Relaxed structures: Fm-3m SrO(100) on P-3m1 SnS2(0001)

5 cells of SrO(100) on 6 of SnS2(0001), with [011] along [11-20]; the film is strained by +4.6% and +0.6% in the plane and −1.1% along its normal. The learned potential PET-MAD placed the film on the substrate, for up to three pairs of terminations. DFT then relaxed up to 6 Å on each side of the interface, with the rest of the substrate held and the rest of the film rigid, and the same atoms of each slab alone.

The interface (35 O, 48 S, 24 Sn and 35 Sr atoms), relaxed in r2SCAN+rVV10:
142
Lattice="3.6639 0 0 0 19.0385 0 0 0 53.76" pbc="T T F"
S 1.834 1.06 7.364
S 0.002 4.234 7.364
S 1.834 7.407 7.364
S 0.002 10.58 7.364
S 1.834 13.753 7.364
S 0.002 16.926 7.364
Sn 0.002 0.003 8.828
Sn 1.834 3.176 8.828
Sn 0.002 6.349 8.828
Sn 1.834 9.523 8.828
Sn 0.002 12.696 8.828
Sn 1.834 15.869 8.828
S 0 2.118 10.291
S 1.832 5.292 10.291
S 0 8.465 10.291
S 1.832 11.638 10.291
S 0 14.811 10.291
S 1.832 17.984 10.291
S 1.832 1.058 13.288
S 0 4.231 13.288
S 1.832 7.404 13.288
S 0 10.577 13.288
S 1.832 13.75 13.288
S 0 16.923 13.288
Sn 0 0 14.752
Sn 1.832 3.173 14.752
Sn 0 6.346 14.752
Sn 1.832 9.519 14.752
Sn 0 12.692 14.752
Sn 1.832 15.865 14.752
S 0 2.115 16.216
S 1.832 5.288 16.216
S 0 8.461 16.216
S 1.832 11.635 16.216
S 0 14.808 16.216
S 1.832 17.981 16.216
S 1.832 1.058 19.216
S 0 4.231 19.216
S 1.832 7.404 19.216
S 0 10.577 19.216
S 1.832 13.75 19.216
S 0 16.923 19.216
Sn 0 0 20.68
Sn 1.832 3.173 20.68
Sn 0 6.346 20.68
Sn 1.832 9.519 20.68
Sn 0 12.692 20.68
Sn 1.832 15.865 20.68
S 0 2.115 22.144
S 1.832 5.288 22.144
S 0 8.461 22.144
S 1.832 11.635 22.144
S 0 14.808 22.144
S 1.832 17.981 22.144
S 1.856 13.749 25.136
S 3.634 16.926 25.123
S 1.843 1.058 25.153
S 3.65 4.22 25.182
S 1.841 7.396 25.185
S 3.64 10.574 25.166
Sn 1.822 3.15 26.636
Sn 0.009 6.332 26.635
Sn 1.811 9.527 26.625
Sn 0.012 12.712 26.604
Sn 1.82 15.877 26.59
Sn 3.661 19.025 26.608
S 0.008 2.083 28.117
S 1.831 5.263 28.117
S 3.658 8.46 28.105
S 1.813 11.662 28.098
S 0.029 14.837 28.092
S 1.792 17.977 28.102
Sr 0.892 1.052 31.137
Sr 0.863 12.476 31.139
Sr 0.887 16.284 31.124
O 2.685 2.965 31.248
Sr 0.859 4.858 31.153
Sr 0.903 8.667 31.159
O 2.738 10.562 31.246
O 2.671 14.368 31.24
O 2.759 18.188 31.242
O 2.712 6.766 31.251
O 0.882 16.281 33.644
O 0.882 1.052 33.652
Sr 2.71 2.953 33.678
O 0.877 4.861 33.663
Sr 2.713 6.762 33.682
O 0.883 8.668 33.665
Sr 2.712 10.574 33.679
O 0.878 12.475 33.653
Sr 2.711 14.381 33.672
Sr 2.716 18.185 33.672
Sr 0.88 1.052 36.212
O 2.712 2.956 36.212
Sr 0.88 4.86 36.212
O 2.712 6.763 36.212
Sr 0.88 8.667 36.212
O 2.712 10.571 36.212
Sr 0.88 12.475 36.212
O 2.712 14.379 36.212
Sr 0.88 16.283 36.212
O 2.712 18.186 36.212
O 0.88 1.052 38.756
Sr 2.712 2.956 38.756
O 0.88 4.86 38.756
Sr 2.712 6.763 38.756
O 0.88 8.667 38.756
Sr 2.712 10.571 38.756
O 0.88 12.475 38.756
Sr 2.712 14.379 38.756
O 0.88 16.283 38.756
Sr 2.712 18.186 38.756
Sr 0.88 1.052 41.301
O 2.712 2.956 41.301
Sr 0.88 4.86 41.301
O 2.712 6.763 41.301
Sr 0.88 8.667 41.301
O 2.712 10.571 41.301
Sr 0.88 12.475 41.301
O 2.712 14.379 41.301
Sr 0.88 16.283 41.301
O 2.712 18.186 41.301
Sr 2.714 2.958 43.848
Sr 2.714 6.766 43.848
Sr 2.714 10.574 43.848
Sr 2.714 14.382 43.848
Sr 2.714 18.189 43.848
O 0.876 1.051 43.853
O 0.876 4.859 43.853
O 0.876 8.666 43.853
O 0.876 12.474 43.853
O 0.876 16.282 43.853
O 2.71 2.949 46.298
O 2.71 6.756 46.298
O 2.71 10.564 46.298
O 2.71 14.372 46.298
O 2.71 18.179 46.298
Sr 0.879 1.052 46.356
Sr 0.879 4.86 46.356
Sr 0.879 8.668 46.356
Sr 0.879 12.475 46.356
Sr 0.879 16.283 46.356

The strained slab of Fm-3m SrO(100) alone (35 O and 35 Sr atoms), relaxed in r2SCAN+rVV10:
70
Lattice="3.6639 0 0 0 19.0385 0 0 0 28.8" pbc="T T F"
Sr 0.879 1.053 6.811
Sr 0.879 4.861 6.811
Sr 0.879 8.668 6.811
Sr 0.879 12.476 6.811
Sr 0.879 16.284 6.811
O 2.711 2.953 6.862
O 2.711 6.761 6.862
O 2.711 10.568 6.862
O 2.711 14.376 6.862
O 2.711 18.184 6.862
O 0.879 1.052 9.292
Sr 2.711 2.956 9.317
O 0.879 4.86 9.292
Sr 2.711 6.764 9.317
O 0.879 8.668 9.292
Sr 2.711 10.572 9.317
O 0.879 12.475 9.292
Sr 2.711 14.379 9.317
O 0.879 16.283 9.292
Sr 2.711 18.187 9.317
Sr 0.88 1.052 11.855
O 2.712 2.956 11.855
Sr 0.88 4.86 11.855
O 2.712 6.764 11.855
Sr 0.88 8.668 11.855
O 2.712 10.572 11.855
Sr 0.88 12.476 11.855
O 2.712 14.379 11.855
Sr 0.88 16.283 11.855
O 2.712 18.187 11.855
O 0.88 1.052 14.4
Sr 2.712 2.956 14.4
O 0.88 4.86 14.4
Sr 2.712 6.764 14.4
O 0.88 8.668 14.4
Sr 2.712 10.572 14.4
O 0.88 12.476 14.4
Sr 2.712 14.379 14.4
O 0.88 16.283 14.4
Sr 2.712 18.187 14.4
Sr 0.88 1.052 16.945
O 2.712 2.956 16.945
Sr 0.88 4.86 16.945
O 2.712 6.764 16.945
Sr 0.88 8.668 16.945
O 2.712 10.572 16.945
Sr 0.88 12.476 16.945
O 2.712 14.379 16.945
Sr 0.88 16.283 16.945
O 2.712 18.187 16.945
O 0.876 1.051 19.497
Sr 2.714 2.959 19.492
O 0.876 4.859 19.497
Sr 2.714 6.767 19.492
O 0.876 8.667 19.497
Sr 2.714 10.574 19.492
O 0.876 12.475 19.497
Sr 2.714 14.382 19.492
O 0.876 16.282 19.497
Sr 2.714 18.19 19.492
O 2.709 2.949 21.942
O 2.709 6.757 21.942
O 2.709 10.564 21.942
O 2.709 14.372 21.942
O 2.709 18.18 21.942
Sr 0.878 1.053 22
Sr 0.878 4.861 22
Sr 0.878 8.668 22
Sr 0.878 12.476 22
Sr 0.878 16.284 22
